Relaxed point defects in Mg2Ga5Al6Li11O24 (P1)

Each is one defect in a periodic cell, named by the atoms that it adds and removes. Nearby atoms may have rearranged, and its site needn't be the most stable one. Unless it was free, the lattice is the bulk crystal's, which may come from another functional.

One Ga vacancy (Al24Ga19Li44Mg8O96, net moment 1 μB), relaxed in r2SCAN:
191
Lattice="-0.0059 6.3216 -9.9095 -0.0028 -0.0157 -19.829 -16.0684 12.6546 -19.8213" pbc="T T T"
O -13.707 16.461 -45.248
Li -15.734 16.546 -44.646
O -13.015 15.072 -42.876
O -15.582 16.694 -42.629
Li -11.089 15.029 -42.171
Ga -13.824 16.581 -42.139
O -13.695 16.433 -40.315
O -13.765 13.557 -40.214
O -11.217 14.946 -40.235
Li -15.64 16.515 -40.014
Mg -15.668 13.413 -39.671
Ga -10.272 13.462 -39.671
Al -12.895 15.001 -39.619
O -12.852 14.909 -37.907
O -10.323 13.286 -37.825
O -12.834 11.773 -37.657
O -7.495 11.767 -37.71
O -15.702 13.261 -37.698
Al -11.106 11.849 -37.186
Mg -13.841 13.49 -37.173
Li -11.15 15.078 -37.229
O -14.509 16.179 -36.407
O -8.383 10.14 -35.352
O -11.05 11.941 -35.42
O -13.771 16.457 -35.295
O -13.785 13.526 -35.179
O -11.227 14.96 -35.196
Li -10.248 10.268 -34.752
Li -12.899 11.819 -34.758
Li -7.582 11.852 -34.744
Mg -15.714 13.406 -34.699
Ga -10.252 13.45 -34.716
Al -12.899 14.94 -34.717
Li -15.904 16.578 -34.681
O -7.691 8.766 -32.948
O -10.388 13.318 -32.868
O -13.034 15.1 -32.946
O -10.226 10.409 -32.772
O -7.495 11.769 -32.756
O -12.807 11.761 -32.736
O -15.69 13.265 -32.737
O -15.598 16.73 -32.748
Li -5.813 8.694 -32.261
Ga -8.455 10.28 -32.234
Al -11.09 11.838 -32.216
Mg -13.825 13.404 -32.242
Ga -13.865 16.61 -32.201
O -11.023 11.935 -30.467
O -8.376 10.145 -30.391
O -13.683 16.478 -30.377
O -8.5 7.245 -30.284
O -3.166 7.253 -30.254
O -5.926 8.601 -30.277
O -13.786 13.585 -30.299
O -11.23 14.94 -30.236
Ga -4.929 7.125 -29.759
Al -7.605 8.684 -29.758
Li -10.261 10.268 -29.768
Li -7.586 11.862 -29.783
Mg -15.693 13.432 -29.814
Li -15.731 16.564 -29.771
Li -12.901 11.789 -29.673
Ga -10.253 13.438 -29.72
Al -12.924 15.008 -29.75
O -7.681 8.77 -27.992
O -13.054 15.097 -27.967
O -5.033 6.987 -27.909
O -10.259 13.327 -27.876
O -2.147 5.424 -27.789
O -10.208 10.421 -27.804
O -7.483 11.77 -27.799
O -12.724 11.962 -27.846
O -15.714 13.317 -27.831
O -15.592 16.726 -27.791
Al -5.801 5.527 -27.28
Li -8.443 7.107 -27.314
Li -3.14 7.085 -27.31
Li -5.823 8.694 -27.306
Ga -8.456 10.288 -27.284
Al -11.115 11.862 -27.298
Mg -13.829 13.361 -27.289
Li -11.091 15.016 -27.306
Ga -13.856 16.619 -27.257
Al -0.468 5.466 -27.222
O -0.432 5.476 -25.484
O -5.744 5.611 -25.514
O -11.031 11.925 -25.509
O -3.116 3.806 -25.433
O -8.37 10.151 -25.432
O -8.493 7.248 -25.317
O -3.192 7.244 -25.323
O -5.925 8.605 -25.316
O -13.791 13.578 -25.308
O -11.226 14.948 -25.316
Li -12.885 11.904 -24.966
Li -4.955 3.945 -24.829
Li -2.238 5.498 -24.836
Ga -4.946 7.115 -24.803
Al -7.602 8.693 -24.799
Li -10.234 10.287 -24.837
Li -7.575 11.864 -24.828
Ga -10.254 13.443 -24.817
Al -12.914 15.022 -24.829
Mg -15.672 13.466 -24.733
O -2.364 2.434 -23.047
O -5.037 6.986 -22.955
O -7.693 8.775 -23.034
O -10.383 13.312 -22.964
O -4.914 4.085 -22.844
O -2.143 5.421 -22.837
O -10.23 10.406 -22.834
O -12.821 11.759 -22.844
O -7.491 11.782 -22.836
O -15.681 13.28 -22.803
Li -5.812 8.702 -22.352
Li -0.534 2.319 -22.297
Ga -3.144 3.946 -22.325
Al -5.799 5.526 -22.323
Al -0.468 5.472 -22.27
Li -8.444 7.11 -22.343
Li -3.128 7.092 -22.34
Li -11.078 8.718 -22.313
Ga -8.45 10.292 -22.32
Al -11.103 11.843 -22.314
Mg -13.808 13.423 -22.318
O -5.738 5.617 -20.559
O -11.053 11.948 -20.553
O -3.103 3.815 -20.475
O -0.417 5.47 -20.525
O -8.383 10.159 -20.474
O -3.182 7.248 -20.355
O -8.497 7.258 -20.376
O -5.931 8.615 -20.372
O -0.602 2.327 -20.345
Li -4.954 3.948 -19.879
Li -2.239 5.509 -19.914
Ga -4.945 7.131 -19.863
Li -10.256 10.284 -19.862
Li -12.905 11.88 -19.853
Li -7.584 11.879 -19.868
Al -2.261 2.388 -19.846
Al -7.608 8.696 -19.846
O -2.337 2.474 -18.063
O -7.683 8.789 -18.082
O -5.065 7.004 -18.011
O -4.915 4.092 -17.887
O -2.215 5.469 -17.892
O -10.243 10.413 -17.874
Al -5.799 5.535 -17.367
Li -8.414 7.112 -17.385
Li -3.259 7.18 -17.41
Li -5.829 8.718 -17.396
Ga -8.461 10.296 -17.372
Li -0.618 2.117 -17.253
Ga -3.166 3.948 -17.34
Al -0.736 5.912 -17.162
O -5.728 5.625 -15.602
O -3.114 3.833 -15.501
O -0.478 5.547 -15.537
O -0.661 2.31 -15.383
O -3.178 7.245 -15.423
O -8.484 7.252 -15.394
O -5.925 8.615 -15.405
Al -2.316 2.373 -14.873
Li -4.968 3.955 -14.901
Ga -4.938 7.135 -14.888
Al -7.602 8.701 -14.884
Li -2.312 5.519 -14.83
O -2.395 2.451 -13.105
O -5.024 7 -13.041
O -4.918 4.104 -12.925
O -2.144 5.434 -12.901
Li -0.542 2.342 -12.392
Ga -3.155 3.965 -12.379
Al -5.796 5.546 -12.402
Li -8.449 7.119 -12.435
Li -3.118 7.114 -12.411
Al -0.468 5.491 -12.321
O -0.42 5.498 -10.594
O -5.732 5.636 -10.639
O -0.632 2.334 -10.465
O -3.121 3.829 -10.539
Li -4.962 3.961 -9.951
Al -2.28 2.387 -9.941
Li -2.224 5.521 -9.947
O -2.372 2.447 -8.16
O -4.917 4.101 -7.971
Li -0.512 2.462 -7.468
Ga -3.148 3.972 -7.45
O -0.629 2.301 -5.538
Al -2.277 2.385 -4.995
